Relaxed point defects in CdTe (P63mc)

Each is one defect in a periodic cell, named by the atoms that it adds and removes. Nearby atoms may have rearranged, and its site needn't be the most stable one. Unless it was free, the lattice is the bulk crystal's, which may come from another functional.

One interstitial Ag atom (AgCd24Te24, net moment 0.6 μB), relaxed in r2SCAN+rVV10 with the lattice free:
49
Lattice="-4.6098 -7.9865 0.0006 -9.2214 0.0011 0.0006 0.0017 0.0009 -22.7624" pbc="T T T"
Ag -6.903 -4.011 -21.297
Te -9.222 -5.35 -19.919
Te -4.578 -5.343 -19.917
Te -6.894 -1.332 -19.917
Te -2.281 -1.343 -19.929
Cd -6.899 -6.678 -18.936
Cd -9.21 -2.674 -18.936
Cd -4.574 -2.667 -18.931
Cd -11.513 -6.673 -18.828
Te -6.89 -6.665 -16.114
Te -9.195 -2.673 -16.114
Te -4.581 -2.67 -16.11
Te -11.504 -6.667 -16.014
Cd -9.179 -5.325 -15.131
Cd -4.603 -5.323 -15.13
Cd -6.889 -1.364 -15.13
Cd -2.274 -1.339 -15.144
Te -9.186 -5.329 -12.309
Te -4.588 -5.329 -12.309
Te -6.887 -1.347 -12.309
Te -2.275 -1.339 -12.319
Cd -11.498 -6.664 -11.384
Cd -6.887 -6.666 -11.355
Cd -9.194 -2.67 -11.355
Cd -4.579 -2.669 -11.357
Te -11.498 -6.664 -8.55
Te -6.887 -6.658 -8.53
Te -9.188 -2.674 -8.53
Te -4.586 -2.674 -8.532
Cd -9.201 -5.338 -7.585
Cd -4.573 -5.338 -7.587
Cd -6.887 -1.33 -7.587
Cd -2.276 -1.34 -7.611
Te -9.204 -5.34 -4.751
Te -4.572 -5.338 -4.753
Te -6.886 -1.329 -4.753
Te -2.276 -1.339 -4.783
Cd -11.501 -6.666 -3.765
Cd -6.887 -6.667 -3.843
Cd -9.195 -2.669 -3.843
Cd -4.576 -2.668 -3.84
Te -6.892 -6.692 -1.002
Te -9.219 -2.661 -1.002
Te -4.567 -2.663 -0.999
Te -11.504 -6.668 -0.926
Cd -9.178 -5.325 -0.034
Cd -4.607 -5.325 -0.032
Cd -6.893 -1.366 -0.032
Cd -2.282 -1.343 0.002

One interstitial He atom (Cd32HeTe32), relaxed in r2SCAN+rVV10 with the lattice free:
65
Lattice="4.6063 7.9784 0 4.6063 -7.9784 0 0 0 -30.1963" pbc="T T T"
He 0 0 -28.978
Te 4.606 -5.289 -27.36
Te 2.329 -1.345 -27.36
Te 6.883 -1.345 -27.36
Te 4.606 2.659 -27.369
Cd 4.606 -2.659 -26.357
Cd 2.297 1.326 -26.435
Cd 6.916 1.326 -26.435
Cd 4.606 5.326 -26.435
Te 2.303 1.33 -23.603
Te 6.91 1.33 -23.603
Te 4.606 5.319 -23.603
Te 4.606 -2.659 -23.548
Cd 4.606 2.659 -22.652
Cd 4.606 -5.332 -22.639
Cd 2.291 -1.323 -22.639
Cd 6.921 -1.323 -22.639
Te 4.606 -5.323 -19.814
Te 2.3 -1.328 -19.814
Te 6.913 -1.328 -19.814
Te 4.606 2.659 -19.824
Cd 4.606 -2.659 -18.877
Cd 2.306 1.331 -18.866
Cd 6.907 1.331 -18.866
Cd 4.606 5.316 -18.866
Te 4.606 -2.659 -16.049
Te 2.303 1.33 -16.041
Te 6.909 1.33 -16.041
Te 4.606 5.319 -16.041
Cd 4.606 -5.317 -15.096
Cd 2.305 -1.331 -15.096
Cd 6.908 -1.331 -15.096
Cd 4.606 2.659 -15.094
Te 4.606 -5.317 -12.269
Te 2.305 -1.331 -12.269
Te 6.908 -1.331 -12.269
Te 4.606 2.659 -12.269
Cd 4.606 -2.659 -11.315
Cd 2.303 1.33 -11.324
Cd 6.91 1.33 -11.324
Cd 4.606 5.319 -11.324
Te 4.606 -2.659 -8.489
Te 2.305 1.331 -8.498
Te 6.908 1.331 -8.498
Te 4.606 5.317 -8.498
Cd 4.606 -5.323 -7.55
Cd 2.299 -1.327 -7.55
Cd 6.913 -1.327 -7.55
Cd 4.606 2.659 -7.544
Te 4.606 -5.33 -4.724
Te 2.293 -1.324 -4.724
Te 6.919 -1.324 -4.724
Te 4.606 2.659 -4.717
Cd 4.606 -2.659 -3.827
Cd 2.307 1.332 -3.759
Cd 6.906 1.332 -3.759
Cd 4.606 5.315 -3.759
Te 4.606 -2.659 -0.996
Te 2.299 1.328 -0.934
Te 6.913 1.328 -0.934
Te 4.606 5.323 -0.934
Cd 4.606 -5.285 0
Cd 2.333 -1.347 0
Cd 6.88 -1.347 0
Cd 4.606 2.659 0

One interstitial Co atom (Cd32CoTe32, net moment 1.2 μB), relaxed in r2SCAN+rVV10 with the lattice free:
65
Lattice="-4.5904 -8.013 -0.0033 -9.1808 0.0002 -0.0003 -0.0018 -0.0122 -30.2403" pbc="T T T"
Te -4.573 -5.117 -27.503
Te -6.897 -1.264 -27.477
Te -2.256 -1.263 -27.477
Te -9.166 -5.319 -27.424
Cd -11.493 -6.618 -26.537
Cd -6.837 -6.615 -26.539
Cd -9.168 -2.636 -26.529
Cd -4.577 -2.486 -26.475
Co -4.576 -6.116 -25.115
Te -11.572 -6.696 -23.651
Te -6.762 -6.696 -23.653
Te -9.167 -2.695 -23.703
Te -4.577 -2.554 -23.651
Cd -9.167 -5.373 -22.85
Cd -6.929 -1.336 -22.665
Cd -2.224 -1.335 -22.665
Cd -4.578 -5.16 -22.565
Te -9.165 -5.371 -19.986
Te -6.888 -1.351 -19.853
Te -2.262 -1.351 -19.853
Te -4.575 -5.324 -19.805
Cd -11.43 -6.691 -18.94
Cd -6.9 -6.691 -18.94
Cd -9.165 -2.746 -18.921
Cd -4.575 -2.648 -18.89
Te -11.455 -6.704 -16.113
Te -6.874 -6.704 -16.113
Te -9.165 -2.718 -16.099
Te -4.574 -2.689 -16.074
Cd -4.574 -5.365 -15.162
Cd -9.164 -5.374 -15.13
Cd -6.881 -1.35 -15.15
Cd -2.267 -1.351 -15.149
Te -9.164 -5.354 -12.311
Te -4.574 -5.351 -12.334
Te -6.872 -1.342 -12.324
Te -2.276 -1.342 -12.324
Cd -11.466 -6.696 -11.373
Cd -6.863 -6.696 -11.373
Cd -9.164 -2.687 -11.373
Cd -4.574 -2.689 -11.383
Te -4.574 -2.706 -8.553
Te -11.462 -6.712 -8.547
Te -6.866 -6.712 -8.547
Te -9.164 -2.702 -8.546
Cd -9.164 -5.367 -7.612
Cd -4.574 -5.365 -7.598
Cd -6.866 -1.362 -7.601
Cd -2.281 -1.362 -7.601
Te -9.165 -5.351 -4.782
Te -4.574 -5.354 -4.767
Te -6.868 -1.346 -4.77
Te -2.28 -1.346 -4.771
Cd -11.455 -6.695 -3.832
Cd -6.875 -6.695 -3.832
Cd -9.165 -2.692 -3.835
Cd -4.574 -2.69 -3.826
Te -11.433 -6.725 -0.997
Te -6.899 -6.726 -0.998
Te -9.165 -2.71 -1.002
Te -4.575 -2.724 -0.993
Cd -4.576 -5.413 -0.138
Cd -6.869 -1.379 -0.056
Cd -2.281 -1.38 -0.056
Cd -9.166 -5.352 -0.011

One interstitial H atom (Cd32HTe32, net moment 1 μB), relaxed in r2SCAN+rVV10 with the lattice free:
65
Lattice="4.607 7.9572 0.0182 4.6071 -7.9573 -0.0183 0.0002 -0.069 -30.2523" pbc="T T T"
Cd 4.611 -5.688 -30.219
Cd 4.611 2.619 -30.243
H 4.615 -7.226 -29.049
Te 2.292 -1.32 -27.44
Te 6.928 -1.32 -27.44
Te 4.61 2.626 -27.415
Te 4.61 -5.24 -27.338
Cd 4.61 5.284 -26.467
Cd 4.61 -2.54 -26.424
Cd 2.295 1.322 -26.447
Cd 6.926 1.321 -26.448
Te 4.609 -2.674 -23.609
Te 2.313 1.297 -23.621
Te 6.905 1.297 -23.622
Te 4.609 5.281 -23.635
Cd 4.609 -5.348 -22.697
Cd 2.295 -1.358 -22.668
Cd 6.923 -1.358 -22.668
Cd 4.609 2.632 -22.665
Te 4.609 -5.34 -19.869
Te 2.302 -1.361 -19.845
Te 6.916 -1.361 -19.845
Te 4.609 2.619 -19.842
Cd 4.609 -2.688 -18.905
Cd 2.303 1.295 -18.893
Cd 6.914 1.295 -18.893
Cd 4.609 5.268 -18.874
Te 4.608 -2.689 -16.08
Te 2.306 1.294 -16.068
Te 6.911 1.294 -16.068
Te 4.608 5.269 -16.052
Cd 4.608 -5.346 -15.128
Cd 2.307 -1.364 -15.125
Cd 6.91 -1.364 -15.125
Cd 4.608 2.612 -15.103
Te 4.608 -5.359 -12.304
Te 2.307 -1.374 -12.301
Te 6.909 -1.374 -12.301
Te 4.608 2.605 -12.279
Cd 4.608 -2.704 -11.354
Cd 2.305 1.275 -11.331
Cd 6.911 1.275 -11.331
Cd 4.608 5.264 -11.332
Te 4.608 -2.71 -8.53
Te 2.306 1.269 -8.507
Te 6.909 1.268 -8.507
Te 4.608 5.276 -8.507
Cd 4.608 -5.364 -7.577
Cd 2.316 -1.391 -7.551
Cd 6.9 -1.391 -7.551
Cd 4.608 2.616 -7.583
Te 4.608 -5.381 -4.753
Te 4.609 2.631 -4.761
Te 2.333 -1.411 -4.726
Te 6.884 -1.411 -4.725
Cd 2.328 1.262 -3.837
Cd 6.889 1.262 -3.836
Cd 4.609 5.273 -3.754
Cd 4.609 -2.754 -3.706
Te 2.402 1.265 -1.015
Te 6.82 1.265 -1.014
Te 4.611 -2.888 -0.882
Te 4.611 5.336 -0.93
Cd 2.376 -1.376 -0.025
Cd 6.846 -1.377 -0.025

One interstitial C atom (CCd32Te32), relaxed in r2SCAN+rVV10 with the lattice free:
65
Lattice="-4.586 -7.9643 0.0061 -9.2107 0.0226 -0.0993 -0.325 0.2109 -30.0524" pbc="T T T"
Cd -9.76 -4.781 -29.955
Cd -1.398 -0.064 -29.677
C -4.748 -6.159 -29.495
Te -4.504 -5.48 -27.442
Te -7.032 -1.325 -27.419
Te -2.381 -1.25 -27.302
Te -9.204 -5.18 -27.231
Cd -4.718 -2.704 -26.676
Cd -11.408 -6.694 -26.364
Cd -6.9 -6.589 -26.307
Cd -9.345 -2.51 -26.305
Te -4.667 -2.666 -23.759
Te -11.575 -6.607 -23.563
Te -6.974 -6.557 -23.506
Te -9.291 -2.558 -23.511
Cd -6.901 -1.32 -22.658
Cd -9.305 -5.229 -22.627
Cd -4.661 -5.23 -22.571
Cd -2.463 -1.283 -22.639
Te -9.303 -5.227 -19.803
Te -4.69 -5.238 -19.757
Te -6.987 -1.266 -19.831
Te -2.431 -1.263 -19.804
Cd -11.611 -6.565 -18.893
Cd -9.336 -2.547 -18.918
Cd -7.011 -6.569 -18.847
Cd -4.712 -2.58 -18.798
Te -11.658 -6.533 -16.068
Te -9.37 -2.54 -16.086
Te -7.055 -6.55 -16.021
Te -4.747 -2.56 -15.987
Cd -9.361 -5.193 -15.116
Cd -4.763 -5.223 -15.051
Cd -7.073 -1.222 -15.113
Cd -2.453 -1.224 -15.019
Te -9.387 -5.179 -12.289
Te -7.081 -1.2 -12.291
Te -4.793 -5.196 -12.228
Te -2.476 -1.209 -12.195
Cd -11.707 -6.497 -11.371
Cd -7.106 -6.499 -11.267
Cd -9.382 -2.521 -11.339
Cd -4.803 -2.534 -11.288
Te -11.765 -6.486 -8.546
Te -9.373 -2.498 -8.517
Te -4.839 -2.532 -8.463
Te -7.167 -6.473 -8.444
Cd -2.509 -1.201 -7.6
Cd -4.842 -5.185 -7.473
Cd -9.509 -5.144 -7.541
Cd -7.1 -1.135 -7.497
Te -2.5 -1.203 -4.793
Te -9.619 -5.136 -4.715
Te -7.091 -1.053 -4.665
Te -4.917 -5.124 -4.639
Cd -7.282 -6.495 -3.948
Cd -9.403 -2.455 -3.882
Cd -4.813 -2.428 -3.702
Cd -11.916 -6.393 -3.543
Te -7.649 -6.779 -1.175
Te -9.166 -2.465 -1.06
Te -4.281 -2.547 -0.97
Cd -5.612 -4.911 -0.652
Te -11.74 -6.552 -0.618
Cd -6.664 -1.379 -0.25

One interstitial S atom (Cd32STe32), relaxed in r2SCAN+rVV10 with the lattice free:
65
Lattice="9.2115 0.0255 -0.0002 4.5836 -7.9959 -0.0721 0.0005 -0.2719 -30.2423" pbc="T T T"
Cd 9.161 -5.735 -30.266
Cd 2.311 -1.827 -30.196
Te 4.597 -6.142 -27.66
Te 6.811 -1.726 -27.489
Te 9.111 -5.679 -27.434
Te 2.367 -1.909 -27.367
Cd 4.669 -3.496 -26.834
Cd 6.945 -7.222 -26.463
Cd 11.389 -7.072 -26.532
Cd 9.122 -2.983 -26.483
S 5.553 -3.799 -24.436
Te 4.506 -1.664 -23.889
Te 11.517 -6.445 -23.753
Te 6.943 -6.983 -23.637
Te 8.98 -2.689 -23.633
Cd 4.699 -5.467 -22.77
Cd 9.079 -5.369 -22.764
Cd 2.073 -1.676 -22.507
Cd 6.904 -1.035 -22.546
Te 4.595 -5.287 -19.966
Te 9.182 -5.364 -19.916
Te 6.943 -1.305 -19.766
Te 2.251 -1.38 -19.738
Cd 6.862 -6.664 -18.971
Cd 11.523 -6.619 -18.949
Cd 4.619 -2.654 -18.91
Cd 9.188 -2.757 -18.84
Te 6.885 -6.729 -16.139
Te 11.508 -6.684 -16.123
Te 4.61 -2.73 -16.084
Te 9.191 -2.734 -16.029
Cd 4.601 -5.397 -15.141
Cd 9.182 -5.414 -15.14
Cd 2.298 -1.408 -15.141
Cd 6.892 -1.362 -15.128
Te 4.58 -5.416 -12.323
Te 9.181 -5.414 -12.319
Te 2.289 -1.419 -12.311
Te 6.887 -1.395 -12.302
Cd 6.879 -6.768 -11.391
Cd 11.492 -6.744 -11.384
Cd 4.592 -2.755 -11.366
Cd 9.195 -2.743 -11.385
Te 6.889 -6.798 -8.57
Te 11.503 -6.776 -8.562
Te 9.204 -2.77 -8.559
Te 4.606 -2.799 -8.542
Cd 4.593 -5.466 -7.599
Cd 9.189 -5.442 -7.642
Cd 2.299 -1.48 -7.589
Cd 6.901 -1.459 -7.577
Te 4.587 -5.494 -4.775
Te 9.17 -5.443 -4.819
Te 2.295 -1.505 -4.766
Te 6.883 -1.478 -4.753
Cd 6.908 -6.848 -3.878
Cd 11.461 -6.804 -3.903
Cd 4.591 -2.836 -3.791
Cd 9.198 -2.799 -3.811
Te 6.953 -6.906 -1.055
Te 11.43 -6.801 -1.082
Te 4.616 -2.874 -0.967
Te 9.213 -2.807 -0.986
Cd 4.605 -5.605 -0.227
Cd 6.912 -1.458 -0.063

One interstitial B atom (BCd32Te32, net moment 1 μB), relaxed in r2SCAN+rVV10 with the lattice free:
65
Lattice="4.6414 7.9538 0.0801 4.6094 -7.9352 0.0198 -0.3272 -0.1141 -30.1214" pbc="T T T"
Cd 1.798 -1.518 -29.996
Cd 3.983 2.423 -29.821
Te 3.391 -5.003 -27.575
Te 6.641 -1.572 -27.252
Te 2.173 -1.291 -27.241
Cd 0.823 1.101 -27.025
Te 4.167 2.452 -26.901
Cd 4.53 5.271 -26.457
Cd 6.5 0.984 -26.143
Cd 5.496 -3.818 -25.928
B 2.3 2.345 -25.658
Te 2.454 1.486 -23.592
Te 4.554 5.335 -23.565
Te 4.573 -2.64 -23.518
Te 7.031 1.298 -23.401
Cd 2.213 -1.287 -22.8
Cd 4.691 -5.255 -22.501
Cd 6.854 -1.371 -22.468
Cd 4.785 2.739 -22.499
Te 2.275 -1.271 -19.914
Te 4.573 -5.31 -19.701
Te 6.892 -1.339 -19.661
Te 4.609 2.684 -19.693
Cd 4.518 -2.622 -18.833
Cd 2.293 1.324 -18.797
Cd 4.654 5.357 -18.773
Cd 6.881 1.319 -18.738
Te 4.536 -2.619 -15.999
Te 2.261 1.341 -15.978
Te 6.879 1.347 -15.916
Te 4.587 5.334 -15.947
Cd 4.541 -5.275 -15.05
Cd 2.237 -1.313 -15.017
Cd 6.846 -1.324 -15.01
Cd 4.559 2.671 -15.01
Te 4.496 -5.303 -12.221
Te 2.204 -1.34 -12.201
Te 6.814 -1.341 -12.181
Te 4.515 2.634 -12.185
Cd 2.186 1.322 -11.266
Cd 4.504 -2.661 -11.226
Cd 6.822 1.316 -11.224
Cd 4.514 5.29 -11.237
Te 4.48 -2.651 -8.401
Te 2.155 1.323 -8.442
Te 6.797 1.324 -8.396
Te 4.504 5.292 -8.414
Cd 4.444 -5.317 -7.46
Cd 2.147 -1.334 -7.496
Cd 6.799 -1.337 -7.456
Cd 4.465 2.63 -7.489
Te 2.107 -1.339 -4.671
Te 4.413 2.606 -4.663
Te 4.383 -5.342 -4.636
Te 6.81 -1.38 -4.633
Cd 4.442 -2.645 -3.786
Cd 2.105 1.315 -3.687
Cd 6.681 1.268 -3.677
Cd 4.487 5.223 -3.621
Te 4.448 -2.609 -0.977
Te 6.593 1.26 -0.853
Te 2.047 1.283 -0.849
Te 4.505 5.165 -0.789
Cd 4.274 -5.297 -0.189
Cd 6.792 -1.403 0.05

One interstitial P atom (Cd32PTe32, net moment 1 μB), relaxed in r2SCAN+rVV10 with the lattice free:
65
Lattice="9.1766 0.0086 0.0351 4.5809 -7.9514 0.0351 -0.115 0.0662 -30.603" pbc="T T T"
P 6.87 -6.645 -30.495
Cd 4.669 -5.374 -30.536
Cd 9.12 -5.272 -30.271
Cd 2.225 -1.328 -30.306
Te 6.798 -1.296 -27.707
Te 4.519 -5.287 -27.634
Te 9.159 -5.25 -27.453
Te 2.226 -1.373 -27.488
Cd 6.809 -6.61 -26.67
Cd 11.458 -6.639 -26.58
Cd 4.578 -2.669 -26.615
Cd 9.03 -2.585 -26.565
Te 6.807 -6.608 -23.819
Te 11.406 -6.617 -23.755
Te 4.533 -2.635 -23.79
Te 9.082 -2.615 -23.746
Cd 2.224 -1.297 -22.879
Cd 4.522 -5.289 -22.838
Cd 9.092 -5.286 -22.844
Cd 6.794 -1.294 -22.778
Te 4.5 -5.276 -20.01
Te 9.082 -5.271 -20.009
Te 2.205 -1.295 -20.044
Te 6.79 -1.292 -19.962
Cd 4.48 -2.627 -19.055
Cd 6.792 -6.6 -19.043
Cd 11.372 -6.575 -19.02
Cd 9.098 -2.624 -19.043
Te 6.782 -6.593 -16.214
Te 11.365 -6.572 -16.193
Te 4.474 -2.622 -16.228
Te 9.091 -2.62 -16.212
Cd 4.488 -5.269 -15.26
Cd 2.189 -1.281 -15.263
Cd 6.779 -1.285 -15.324
Cd 9.061 -5.264 -15.228
Te 6.761 -1.275 -12.496
Te 4.469 -5.258 -12.431
Te 9.043 -5.262 -12.399
Te 2.178 -1.266 -12.435
Cd 11.348 -6.594 -11.475
Cd 4.484 -2.597 -11.51
Cd 9.039 -2.59 -11.508
Cd 6.744 -6.571 -11.403
Te 4.524 -2.586 -8.681
Te 8.999 -2.567 -8.681
Te 6.743 -6.571 -8.573
Te 11.359 -6.633 -8.646
Cd 9.109 -5.217 -7.774
Cd 2.172 -1.346 -7.809
Cd 4.401 -5.219 -7.704
Cd 6.755 -1.271 -7.53
Te 9.061 -5.179 -4.95
Te 2.116 -1.323 -4.985
Te 4.185 -5.094 -4.874
Te 6.76 -1.274 -4.698
Cd 6.517 -6.44 -4.479
Cd 11.203 -6.579 -3.665
Cd 9.082 -2.615 -3.714
Cd 4.399 -2.478 -3.7
Te 7.801 -7.182 -2.127
Te 4.592 -2.756 -0.871
Te 9.246 -2.709 -0.863
Te 11.54 -6.607 -0.836
Cd 6.901 -1.356 0.017

One interstitial F atom (Cd32FTe32, net moment 0.5 μB), relaxed in r2SCAN+rVV10 with the lattice free:
65
Lattice="4.586 7.9433 0.0007 4.5923 -7.947 0.0021 -0.0099 0.0024 -30.3775" pbc="T T T"
Cd 2.278 -1.353 -30.056
Te 4.469 -5.364 -27.686
Te 6.857 -1.23 -27.685
Te 4.67 2.573 -27.681
Te 2.277 -1.341 -27.284
Cd 4.859 -2.833 -26.499
Cd 6.868 1.302 -26.501
Cd 2.267 1.668 -26.504
Cd 4.254 5.106 -26.505
F 2.276 3.955 -25.833
Te 4.562 -2.661 -23.691
Te 2.285 1.273 -23.698
Te 6.868 1.302 -23.699
Te 4.601 5.286 -23.698
Cd 4.61 -5.311 -22.77
Cd 6.88 -1.379 -22.767
Cd 4.545 2.644 -22.761
Cd 2.289 -1.351 -22.718
Te 4.575 -5.323 -19.931
Te 2.283 -1.348 -19.894
Te 6.871 -1.347 -19.929
Te 4.576 2.623 -19.926
Cd 4.585 -2.678 -18.961
Cd 2.277 1.31 -18.961
Cd 6.87 1.299 -18.963
Cd 4.565 5.271 -18.96
Te 4.579 -2.676 -16.132
Te 2.28 1.303 -16.132
Te 6.869 1.298 -16.136
Te 4.57 5.27 -16.132
Cd 4.575 -5.324 -15.169
Cd 2.283 -1.349 -15.18
Cd 6.871 -1.348 -15.169
Cd 4.577 2.622 -15.17
Te 2.284 -1.35 -12.353
Te 4.574 -5.327 -12.345
Te 6.872 -1.346 -12.345
Te 4.581 2.619 -12.345
Cd 4.578 -2.675 -11.392
Cd 2.28 1.3 -11.393
Cd 6.87 1.297 -11.359
Cd 4.573 5.27 -11.393
Te 4.574 -2.674 -8.569
Te 2.275 1.303 -8.57
Te 4.567 5.273 -8.57
Te 6.866 1.299 -8.535
Cd 4.583 -5.315 -7.587
Cd 6.866 -1.36 -7.586
Cd 2.278 -1.348 -7.62
Cd 4.561 2.63 -7.593
Te 4.598 -5.308 -4.765
Te 6.867 -1.379 -4.765
Te 2.28 -1.349 -4.799
Te 4.546 2.638 -4.771
Cd 6.862 1.299 -3.898
Cd 4.55 -2.661 -3.771
Cd 2.277 1.275 -3.777
Cd 4.593 5.285 -3.777
Te 6.862 1.298 -1.088
Te 2.279 1.221 -0.956
Te 4.64 5.308 -0.957
Te 4.521 -2.645 -0.949
Cd 4.571 -5.335 -0.12
Cd 6.876 -1.345 -0.118
Cd 4.572 2.622 -0.109

One interstitial Al atom (AlCd32Te32), relaxed in r2SCAN+rVV10 with the lattice free:
65
Lattice="4.6493 7.954 0.0139 4.6499 -7.9543 -0.0138 -0.0001 -0.0523 -30.2203" pbc="T T T"
Cd 4.653 2.753 -30.207
Cd 4.652 -6.022 -30.118
Al 4.653 7.459 -28.891
Te 2.364 -1.324 -27.485
Te 6.942 -1.325 -27.485
Te 4.654 2.616 -27.387
Te 4.654 -5.191 -27.34
Cd 4.653 5.268 -26.466
Cd 2.283 1.36 -26.438
Cd 7.024 1.359 -26.438
Cd 4.653 -2.575 -26.282
Te 2.336 1.348 -23.615
Te 6.971 1.348 -23.615
Te 4.653 5.347 -23.645
Te 4.653 -2.615 -23.49
Cd 4.654 -5.324 -22.668
Cd 4.654 2.682 -22.671
Cd 2.302 -1.298 -22.63
Cd 7.005 -1.298 -22.63
Te 4.654 -5.329 -19.841
Te 2.318 -1.338 -19.814
Te 6.989 -1.338 -19.814
Te 4.654 2.64 -19.844
Cd 4.654 -2.661 -18.909
Cd 2.334 1.33 -18.878
Cd 6.973 1.33 -18.878
Cd 4.653 5.288 -18.855
Te 4.653 -2.642 -16.079
Te 2.332 1.346 -16.054
Te 6.975 1.345 -16.054
Te 4.653 5.317 -16.035
Cd 4.653 -5.303 -15.122
Cd 2.337 -1.324 -15.128
Cd 6.969 -1.324 -15.128
Cd 4.653 2.651 -15.099
Te 4.654 -5.34 -12.294
Te 2.338 -1.354 -12.3
Te 6.969 -1.354 -12.3
Te 4.653 2.629 -12.273
Cd 4.653 -2.676 -11.358
Cd 4.653 5.303 -11.363
Cd 2.332 1.304 -11.347
Cd 6.974 1.304 -11.347
Te 4.653 -2.67 -8.526
Te 2.346 1.317 -8.515
Te 6.959 1.317 -8.515
Te 4.652 5.346 -8.53
Cd 4.653 -5.345 -7.62
Cd 2.342 -1.35 -7.575
Cd 6.964 -1.35 -7.575
Cd 4.652 2.685 -7.612
Te 4.654 -5.418 -4.792
Te 4.653 2.72 -4.778
Te 2.372 -1.383 -4.735
Te 6.933 -1.383 -4.735
Cd 2.388 1.305 -3.89
Cd 6.919 1.305 -3.891
Cd 4.653 -2.777 -3.802
Cd 4.652 5.371 -3.769
Te 2.52 1.319 -1.06
Te 6.785 1.318 -1.06
Te 4.653 -3.134 -0.984
Te 4.653 5.5 -0.855
Cd 2.673 -1.364 -0.23
Cd 6.633 -1.365 -0.23
